Relaxed point defects in Sc5S7 (C2/m)

Each is one defect in a periodic cell, named by the atoms that it adds and removes. Nearby atoms may have rearranged, and its site needn't be the most stable one. Unless it was free, the lattice is the bulk crystal's, which may come from another functional.

One interstitial Cl atom (ClS42Sc30), relaxed in r2SCAN with the lattice free:
73
Lattice="0 -10.7638 0 -12.0561 0 -0.0074 8.7423 26.9096 -10.8137" pbc="T T T"
Sc 2.691 17.977 -10.762
Sc 2.725 21.548 -10.802
Sc 2.691 25.119 -10.762
S -1.532 17.954 -10.291
S 4.499 19.767 -10.261
S -1.554 21.548 -10.258
S 4.499 23.328 -10.261
S -1.532 25.141 -10.291
S 4.439 16.166 -10.186
Sc 5.946 21.548 -8.873
Sc -0.23 12.588 -8.797
Sc 5.851 14.362 -8.805
Sc -0.228 16.166 -8.81
Sc 5.851 17.969 -8.805
Sc -0.23 19.743 -8.797
S -4.305 12.687 -8.593
S -4.305 19.645 -8.593
S 1.613 10.784 -8.503
S 1.606 14.378 -8.471
S -4.376 16.166 -8.507
S 1.606 17.953 -8.471
S -1.409 7.22 -6.979
S 4.563 8.916 -7.033
S 4.563 12.652 -7.033
S -1.409 14.348 -6.979
S -1.397 10.784 -6.935
S 4.67 16.166 -6.939
S -5.221 10.784 -6.509
Sc -3.094 5.402 -6.267
Sc 2.925 10.784 -6.289
Sc 2.935 7.19 -6.227
Sc -3.195 9.092 -6.208
Sc -3.195 12.475 -6.208
Sc 2.935 14.378 -6.227
S -4.658 3.592 -5.4
S 1.364 5.402 -5.414
S -4.658 7.212 -5.4
S 1.363 8.999 -5.413
S 1.363 12.569 -5.413
Sc -6.156 1.709 -4.667
Sc -6.156 9.095 -4.667
Sc -0.204 3.617 -4.593
Sc -6.233 5.402 -4.552
Sc -0.204 7.187 -4.593
Sc -0.201 10.784 -4.526
Cl -4.05 0.02 -4.223
S -7.927 0.02 -3.877
S -7.923 3.58 -3.859
S -1.936 5.402 -3.876
S -7.923 7.224 -3.859
S -1.829 1.898 -3.793
S -1.829 8.906 -3.793
S 1.119 -3.572 -2.344
S 1.113 0.02 -2.312
S 1.119 3.612 -2.344
S -4.954 5.402 -2.312
S -5.03 -1.878 -2.223
S -5.03 1.918 -2.223
Sc -9.111 -5.362 -2.013
Sc -3.126 -3.56 -1.997
Sc -9.098 -1.78 -2.022
Sc -9.098 1.82 -2.022
Sc -3.126 3.6 -1.997
Sc -3.225 0.02 -1.814
S -1.725 -5.362 -0.609
S -7.777 0.02 -0.56
S -1.772 -8.961 -0.544
S -7.799 -7.146 -0.534
S -7.799 -3.578 -0.534
S -1.772 -1.763 -0.544
Sc 0.028 -7.162 -0.05
Sc 0.028 -3.562 -0.05
Sc 0.007 0.02 -0.01
